Relaxed structures from a DFT study of Au on Si's site at the 30° Shockley partial in Si (Fd-3m)

They can include metastable forms and reference structures, such as a clean host or a free molecule. Learned potentials proposed many of the starting structures, and made any amorphous part.

The defect in the dipole's cell (AuSi575, charge -1), relaxed in r2SCAN:
576
Lattice="20.5541 -18.8822 0.9265 19.5229 18.8822 -0.7957 0 0 15.3992" pbc="T T T"
Si 11.984 6.648 -0.263
Si 11.993 9.027 -0.305
Si 27.568 9.818 -0.276
Si 25.378 6.673 -0.182
Si 25.36 9.021 -0.19
Si 14.234 9.807 -0.195
Si 14.261 12.173 -0.173
Si 16.548 3.53 -0.08
Si 23.219 3.532 -0.07
Si 16.498 5.887 -0.146
Si 23.168 5.884 -0.126
Si 18.723 6.667 -0.121
Si 18.706 9.024 -0.137
Si 20.929 9.807 -0.136
Si 20.94 12.164 -0.108
Si 16.502 12.952 -0.114
Si 23.159 12.95 -0.136
Si 23.195 15.307 -0.07
Si 21.013 2.741 -0.042
Si 16.563 15.312 -0.043
Si 18.804 16.106 -0.02
Si 12.379 -0.413 0.142
Si 18.912 -0.4 0.087
Si 25.52 -0.406 0.105
Si 14.55 0.387 0.072
Si 21.116 0.386 0.068
Si 19.05 -2.753 0.187
Si 12.423 -2.781 0.266
Si 25.749 -2.751 0.28
Si 28.094 -6.661 0.426
Si 10.289 -6.039 0.43
Si 10.285 -3.73 0.434
Si 8.049 -6.731 0.549
Si 30.37 -3.522 0.531
Si 30.343 -5.886 0.558
Si 5.88 -2.773 0.667
Si 32.617 -2.739 0.849
Si 5.953 -0.392 0.845
Si 3.79 0.411 0.934
Si 39.546 -0.406 1.056
Si 37.351 0.393 1.1
Si 4.063 2.766 1.159
Si 6.331 3.532 1.243
Si 32.796 -0.386 1.254
Si 6.375 5.896 1.323
Si 33.099 3.591 1.408
Si 33.124 5.931 1.461
Si 8.625 6.648 1.527
Si 30.889 2.847 1.613
Si 28.698 6.691 1.58
Si 28.687 9.034 1.614
Si 10.884 9.82 1.606
Si 9.187 -0.626 1.715
Si 10.948 2.693 1.685
Si 13.135 5.878 1.689
Si 26.499 5.877 1.722
Si 15.358 9.027 1.743
Si 24.252 9.802 1.744
Si 13.172 3.515 1.768
Si 26.543 3.519 1.756
Si 19.839 5.88 1.813
Si 15.366 6.665 1.764
Si 22.056 6.666 1.799
Si 22.036 9.018 1.785
Si 17.589 9.809 1.785
Si 17.609 12.168 1.813
Si 24.254 12.15 1.77
Si 19.838 12.954 1.827
Si 28.777 -0.401 1.923
Si 17.675 2.742 1.868
Si 24.336 2.744 1.858
Si 19.892 3.526 1.872
Si 19.89 15.311 1.897
Si 22.115 16.11 1.878
Si 15.594 -0.403 2.046
Si 22.226 -0.404 2.01
Si 11.246 0.367 2.039
Si 17.799 0.389 2.01
Si 24.41 0.392 1.996
Si 17.955 -16.12 2.079
Si 20.182 -15.321 2.069
Si 20.235 -12.964 2.145
Si 20.177 -3.54 2.123
Si 15.726 -2.758 2.132
Si 22.392 -2.756 2.134
Si 15.812 -12.168 2.192
Si 22.466 -12.179 2.167
Si 15.817 -9.818 2.222
Si 22.485 -9.82 2.2
Si 18.033 -9.032 2.19
Si 18.014 -6.679 2.181
Si 24.709 -6.678 2.235
Si 13.57 -5.913 2.24
Si 20.231 -5.894 2.176
Si 13.528 -3.558 2.192
Si 26.901 -3.529 2.246
Si 30.851 0.588 2.232
Si 11.385 -9.078 2.336
Si 24.718 -9.04 2.253
Si 26.94 -5.891 2.321
Si 9.172 -2.886 2.325
Si 29.13 -2.715 2.337
Si 29.201 -9.852 2.417
Si 11.375 -6.737 2.364
Si 31.464 -6.691 2.504
Si 6.944 -5.957 2.492
Si 6.963 -3.619 2.542
Si 33.707 -5.914 2.674
Si 33.761 -3.549 2.75
Si 7.258 0.366 2.694
Si 36.023 -2.778 2.821
Si 2.719 -0.403 2.851
Si 0.528 0.4 2.898
Si 36.282 -0.419 3.021
Si 34.111 0.377 3.095
Si 7.476 2.707 3.152
Si 34.191 2.757 3.284
Si 32.022 6.707 3.406
Si 9.746 3.433 3.541
Si 29.783 3.702 3.507
Si 9.752 5.825 3.487
Si 29.781 6.012 3.522
Si 11.989 6.641 3.593
Si 11.997 9.019 3.556
Si 27.582 9.803 3.567
Si 14.315 2.734 3.734
Si 27.642 2.757 3.691
Si 16.493 5.881 3.705
Si 23.177 5.885 3.722
Si 18.718 6.665 3.729
Si 25.39 6.67 3.655
Si 18.705 9.023 3.712
Si 25.367 9.021 3.653
Si 14.234 9.808 3.659
Si 20.929 9.809 3.713
Si 14.259 12.177 3.684
Si 20.946 12.166 3.74
Si 16.5 12.952 3.743
Si 23.167 12.957 3.709
Si 27.688 0.387 3.84
Si 21.018 2.742 3.807
Si 16.54 3.523 3.773
Si 23.225 3.532 3.778
Si 16.557 15.311 3.819
Si 23.217 15.313 3.774
Si 18.795 16.106 3.837
Si 18.936 -0.398 3.937
Si 25.512 -0.4 3.938
Si 21.13 0.388 3.925
Si 21.273 -16.114 3.987
Si 16.875 -15.319 4.029
Si 23.515 -15.32 4.017
Si 19.055 -2.752 4.038
Si 12.226 -0.431 4.049
Si 14.438 0.383 3.954
Si 16.912 -12.963 4.099
Si 23.574 -12.961 4.095
Si 19.132 -12.174 4.079
Si 19.143 -9.818 4.112
Si 21.367 -9.034 4.122
Si 21.35 -6.677 4.111
Si 16.902 -5.896 4.108
Si 23.576 -5.897 4.145
Si 16.848 -3.543 4.058
Si 23.524 -3.541 4.084
Si 12.417 -2.778 4.124
Si 25.744 -2.746 4.132
Si 25.817 -12.185 4.165
Si 12.506 -9.843 4.233
Si 25.844 -9.817 4.192
Si 14.71 -9.035 4.157
Si 14.692 -6.686 4.153
Si 28.084 -9.038 4.314
Si 28.093 -6.658 4.273
Si 10.246 -5.92 4.286
Si 10.227 -3.559 4.297
Si 30.342 -3.452 4.322
Si 8.047 -6.731 4.396
Si 30.334 -5.842 4.374
Si 5.921 -2.792 4.509
Si 6.134 -0.429 4.632
Si 32.633 -2.739 4.663
Si 3.928 0.394 4.737
Si 30.922 0.6 4.694
Si 39.499 -0.406 4.942
Si 32.983 -0.403 4.998
Si 37.308 0.395 4.998
Si 4.082 2.758 4.999
Si 6.345 3.522 5.077
Si 33.128 3.607 5.231
Si 6.384 5.891 5.165
Si 30.926 2.858 5.339
Si 33.136 5.944 5.308
Si 8.63 6.65 5.372
Si 10.875 9.847 5.447
Si 13.127 5.863 5.546
Si 28.691 6.724 5.482
Si 28.685 9.059 5.489
Si 10.92 2.679 5.55
Si 13.157 3.497 5.624
Si 26.537 3.548 5.615
Si 26.494 5.901 5.578
Si 15.361 6.657 5.615
Si 22.057 6.667 5.645
Si 15.357 9.02 5.592
Si 22.035 9.02 5.633
Si 17.591 9.804 5.635
Si 24.249 9.807 5.584
Si 24.248 12.152 5.62
Si 28.978 -0.356 5.695
Si 17.68 2.744 5.715
Si 24.339 2.748 5.709
Si 19.894 3.528 5.719
Si 19.841 5.883 5.66
Si 17.615 12.163 5.661
Si 19.844 12.953 5.674
Si 19.901 15.31 5.741
Si 22.128 16.11 5.72
Si 17.819 0.391 5.841
Si 17.953 -16.117 5.939
Si 20.181 -15.317 5.926
Si 15.626 -0.403 5.857
Si 22.241 -0.4 5.87
Si 24.436 0.394 5.855
Si 20.235 -12.959 5.998
Si 15.823 -12.158 6.039
Si 22.465 -12.171 6.02
Si 18.038 -9.026 6.043
Si 18.016 -6.674 6.036
Si 20.233 -5.89 6.031
Si 13.536 -3.559 6.043
Si 20.178 -3.535 5.977
Si 15.733 -2.757 5.976
Si 22.393 -2.752 5.99
Si 11.089 0.347 5.99
Si 15.822 -9.809 6.073
Si 22.488 -9.811 6.051
Si 24.722 -9.028 6.105
Si 24.719 -6.664 6.086
Si 13.577 -5.911 6.083
Si 26.921 -3.503 6.093
Si 11.388 -9.071 6.163
Si 11.38 -6.735 6.166
Si 26.953 -5.872 6.168
Si 29.159 -2.683 6.172
Si 29.202 -9.848 6.266
Si 31.444 -6.649 6.344
Si 6.939 -5.962 6.346
Si 9.145 -2.876 6.303
Si 6.946 -3.625 6.42
Si 33.695 -5.9 6.526
Si 33.736 -3.534 6.605
Si 2.784 -0.403 6.648
Si 7.092 0.395 6.649
Si 36 -2.768 6.674
Si 0.594 0.401 6.707
Si 36.174 -0.402 6.908
Si 9.14 -0.623 6.96
Si 33.972 0.418 6.996
Si 7.447 2.726 7.022
Si 34.161 2.782 7.141
Si 29.844 3.561 7.336
Si 9.744 5.833 7.34
Si 32.029 6.716 7.255
Si 9.731 3.444 7.397
Si 29.825 5.916 7.36
Si 11.983 6.651 7.438
Si 11.992 9.032 7.396
Si 27.568 9.823 7.424
Si 27.655 2.777 7.532
Si 25.371 6.697 7.496
Si 25.356 9.038 7.498
Si 14.234 9.808 7.503
Si 14.262 12.175 7.524
Si 27.846 0.43 7.631
Si 14.329 2.733 7.582
Si 16.548 3.531 7.621
Si 23.22 3.533 7.626
Si 16.499 5.887 7.555
Si 23.169 5.887 7.571
Si 18.724 6.668 7.58
Si 18.707 9.024 7.564
Si 20.93 9.809 7.564
Si 20.941 12.165 7.593
Si 16.504 12.952 7.585
Si 23.161 12.95 7.564
Si 23.196 15.306 7.631
Si 21.015 2.742 7.655
Si 16.565 15.311 7.656
Si 18.807 16.108 7.678
Si 21.289 -16.113 7.831
Si 12.376 -0.413 7.844
Si 18.92 -0.397 7.794
Si 25.636 -0.382 7.75
Si 14.546 0.386 7.776
Si 21.127 0.389 7.78
Si 16.863 -15.318 7.883
Si 23.529 -15.32 7.858
Si 23.581 -12.959 7.94
Si 19.132 -12.172 7.931
Si 16.848 -3.537 7.912
Si 23.543 -3.525 7.933
Si 19.057 -2.75 7.893
Si 16.91 -12.96 7.952
Si 25.824 -12.186 8.01
Si 19.149 -9.814 7.963
Si 25.848 -9.816 8.04
Si 14.709 -9.033 8.009
Si 21.373 -9.027 7.973
Si 14.686 -6.684 8.007
Si 21.362 -6.669 7.962
Si 16.897 -5.891 7.961
Si 23.589 -5.884 7.996
Si 12.423 -2.781 7.967
Si 25.768 -2.732 7.983
Si 12.495 -9.82 8.084
Si 28.093 -6.646 8.126
Si 10.29 -6.037 8.13
Si 10.285 -3.729 8.133
Si 28.086 -9.03 8.163
Si 8.05 -6.728 8.248
Si 30.326 -5.816 8.232
Si 30.324 -3.418 8.197
Si 5.88 -2.774 8.367
Si 32.61 -2.72 8.529
Si 5.952 -0.392 8.546
Si 3.788 0.412 8.636
Si 39.566 -0.406 8.751
Si 37.38 0.397 8.794
Si 32.862 -0.378 8.922
Si 4.063 2.767 8.86
Si 6.332 3.534 8.944
Si 6.377 5.9 9.024
Si 33.12 3.612 9.107
Si 33.138 5.949 9.162
Si 8.625 6.656 9.226
Si 30.906 2.898 9.296
Si 28.703 6.716 9.294
Si 28.691 9.053 9.32
Si 10.877 9.85 9.293
Si 9.184 -0.626 9.416
Si 10.948 2.694 9.384
Si 26.52 3.607 9.427
Si 13.135 5.879 9.388
Si 26.489 5.941 9.404
Si 15.357 9.03 9.442
Si 24.253 9.801 9.444
Si 24.347 2.754 9.548
Si 13.172 3.516 9.467
Si 19.841 5.881 9.512
Si 15.366 6.668 9.464
Si 22.058 6.666 9.498
Si 22.037 9.019 9.485
Si 17.59 9.81 9.485
Si 24.255 12.149 9.471
Si 17.608 12.17 9.514
Si 19.837 12.955 9.527
Si 17.678 2.743 9.568
Si 19.895 3.527 9.571
Si 19.889 15.312 9.598
Si 22.115 16.109 9.579
Si 15.596 -0.402 9.747
Si 22.296 -0.389 9.697
Si 28.832 -0.316 9.651
Si 11.243 0.367 9.74
Si 17.8 0.39 9.711
Si 24.51 0.402 9.678
Si 17.964 -16.116 9.781
Si 20.189 -15.317 9.77
Si 20.241 -12.959 9.846
Si 20.197 -3.527 9.828
Si 15.727 -2.756 9.833
Si 22.42 -2.741 9.844
Si 30.933 0.633 9.827
Si 15.824 -12.154 9.893
Si 22.47 -12.171 9.868
Si 15.826 -9.806 9.923
Si 22.492 -9.81 9.901
Si 18.042 -9.022 9.891
Si 18.024 -6.669 9.883
Si 24.722 -6.66 9.939
Si 13.572 -5.907 9.941
Si 20.243 -5.882 9.879
Si 13.529 -3.554 9.893
Si 11.389 -9.066 10.039
Si 24.725 -9.026 9.954
Si 26.954 -5.864 10.026
Si 26.924 -3.495 9.955
Si 9.171 -2.887 10.026
Si 29.201 -9.841 10.117
Si 11.377 -6.729 10.065
Si 29.139 -2.649 10.066
Si 31.45 -6.647 10.189
Si 6.944 -5.959 10.194
Si 6.963 -3.62 10.243
Si 33.705 -5.906 10.365
Si 33.754 -3.544 10.438
Si 7.255 0.366 10.395
Si 36.02 -2.774 10.512
Si 2.717 -0.404 10.554
Si 0.527 0.4 10.603
Si 36.314 -0.419 10.708
Si 34.153 0.374 10.78
Si 7.476 2.707 10.851
Si 34.193 2.752 10.983
Si 32.032 6.718 11.108
Si 9.746 3.435 11.24
Si 29.8 3.712 11.211
Si 9.752 5.827 11.184
Si 29.798 6.019 11.228
Si 11.992 9.031 11.243
Si 27.615 2.888 11.343
Si 11.987 6.65 11.285
Si 27.583 9.804 11.276
Si 14.316 2.735 11.433
Si 16.493 5.883 11.404
Si 23.179 5.885 11.42
Si 18.719 6.666 11.429
Si 25.39 6.675 11.364
Si 18.706 9.023 11.412
Si 25.367 9.024 11.359
Si 14.231 9.815 11.356
Si 20.93 9.809 11.413
Si 14.253 12.184 11.381
Si 20.945 12.166 11.44
Si 16.496 12.955 11.442
Si 23.168 12.952 11.412
Si 27.763 0.592 11.545
Si 21.024 2.743 11.504
Si 16.541 3.525 11.471
Si 23.231 3.532 11.475
Si 16.55 15.315 11.516
Si 23.217 15.31 11.475
Si 18.789 16.107 11.536
Si 18.955 -0.395 11.625
Si 21.158 0.39 11.606
Si 21.274 -16.113 11.688
Si 16.876 -15.318 11.728
Si 23.517 -15.318 11.718
Si 19.061 -2.749 11.736
Si 12.225 -0.431 11.749
Si 25.619 -0.339 11.653
Si 14.437 0.384 11.653
Si 16.916 -12.961 11.8
Si 23.577 -12.957 11.795
Si 19.136 -12.169 11.78
Si 19.151 -9.81 11.813
Si 21.376 -9.021 11.823
Si 21.368 -6.661 11.813
Si 16.906 -5.892 11.807
Si 23.597 -5.87 11.849
Si 16.853 -3.54 11.757
Si 23.576 -3.506 11.794
Si 12.416 -2.777 11.824
Si 25.819 -12.179 11.865
Si 12.512 -9.835 11.934
Si 25.849 -9.809 11.892
Si 14.715 -9.03 11.858
Si 14.696 -6.681 11.854
Si 25.81 -2.696 11.861
Si 28.087 -9.022 12.015
Si 28.105 -6.637 11.979
Si 10.246 -5.919 11.988
Si 10.226 -3.558 11.998
Si 8.047 -6.731 12.101
Si 30.34 -5.809 12.077
Si 30.343 -3.409 12.075
Si 5.92 -2.792 12.21
Si 30.936 0.49 12.216
Si 6.132 -0.43 12.334
Si 32.647 -2.743 12.359
Si 3.925 0.393 12.44
Si 39.49 -0.406 12.649
Si 33.008 -0.413 12.66
Si 37.296 0.394 12.707
Si 4.082 2.758 12.699
Si 6.345 3.522 12.777
Si 33.091 3.569 12.924
Si 6.385 5.891 12.864
Si 30.901 2.74 13.013
Si 33.123 5.915 13.006
Si 8.63 6.65 13.07
Si 10.878 9.844 13.142
Si 10.921 2.68 13.249
Si 13.126 5.868 13.24
Si 28.696 6.708 13.191
Si 28.688 9.046 13.195
Si 13.157 3.5 13.321
Si 26.536 3.549 13.331
Si 26.494 5.898 13.291
Si 15.36 6.66 13.313
Si 22.059 6.665 13.345
Si 15.355 9.023 13.29
Si 22.036 9.017 13.333
Si 17.589 9.805 13.334
Si 24.252 9.799 13.294
Si 24.25 12.146 13.325
Au 29 -0.319 13.403
Si 17.682 2.744 13.413
Si 24.337 2.75 13.411
Si 19.897 3.527 13.417
Si 19.843 5.882 13.359
Si 17.611 12.165 13.36
Si 19.841 12.953 13.373
Si 19.896 15.311 13.44
Si 22.124 16.109 13.419
Si 17.826 0.391 13.53
Si 24.442 0.396 13.546
Si 17.949 -16.118 13.639
Si 20.178 -15.317 13.626
Si 15.63 -0.403 13.55
Si 22.248 -0.398 13.559
Si 20.236 -12.958 13.698
Si 15.811 -12.173 13.738
Si 22.466 -12.166 13.719
Si 18.034 -9.032 13.742
Si 18.015 -6.677 13.735
Si 20.232 -5.891 13.728
Si 13.535 -3.559 13.741
Si 20.182 -3.536 13.673
Si 15.732 -2.757 13.673
Si 22.398 -2.75 13.686
Si 11.089 0.348 13.689
Si 15.817 -9.821 13.773
Si 22.495 -9.804 13.751
Si 24.73 -9.016 13.804
Si 24.739 -6.647 13.788
Si 13.576 -5.913 13.783
Si 27.012 -3.446 13.826
Si 11.387 -9.075 13.864
Si 11.38 -6.737 13.867
Si 26.975 -5.832 13.876
Si 29.203 -9.848 13.963
Si 31.447 -6.657 14.038
Si 6.938 -5.962 14.048
Si 9.145 -2.876 14.003
Si 29.288 -2.639 14.011
Si 6.945 -3.624 14.121
Si 33.694 -5.902 14.23
Si 33.736 -3.535 14.308
Si 7.093 0.395 14.348
Si 35.995 -2.768 14.376
Si 2.778 -0.403 14.351
Si 0.584 0.399 14.412
Si 36.135 -0.401 14.614
Si 9.142 -0.623 14.659
Si 33.917 0.408 14.703
Si 7.447 2.725 14.721
Si 34.141 2.769 14.838
Si 29.825 3.464 15.025
Si 9.745 5.832 15.038
Si 32.013 6.687 14.952
Si 9.731 3.443 15.096
Si 29.819 5.844 15.056
Si 27.633 2.672 15.229
Si 27.705 0.299 15.323
Si 14.329 2.735 15.279
Si 21.286 -16.115 15.531
Si 16.847 -15.327 15.581
Si 23.526 -15.322 15.557
Si 23.58 -12.962 15.638
Si 19.124 -12.179 15.63
Si 16.842 -3.542 15.608
Si 23.53 -3.544 15.629
Si 16.901 -12.969 15.651
Si 25.822 -12.191 15.709
Si 19.143 -9.822 15.662
Si 25.846 -9.822 15.738
Si 14.7 -9.047 15.707
Si 21.367 -9.035 15.671
Si 14.68 -6.694 15.705
Si 21.353 -6.68 15.659
Si 16.891 -5.898 15.658
Si 23.578 -5.898 15.692
Si 12.486 -9.843 15.782
Si 28.083 -9.04 15.862
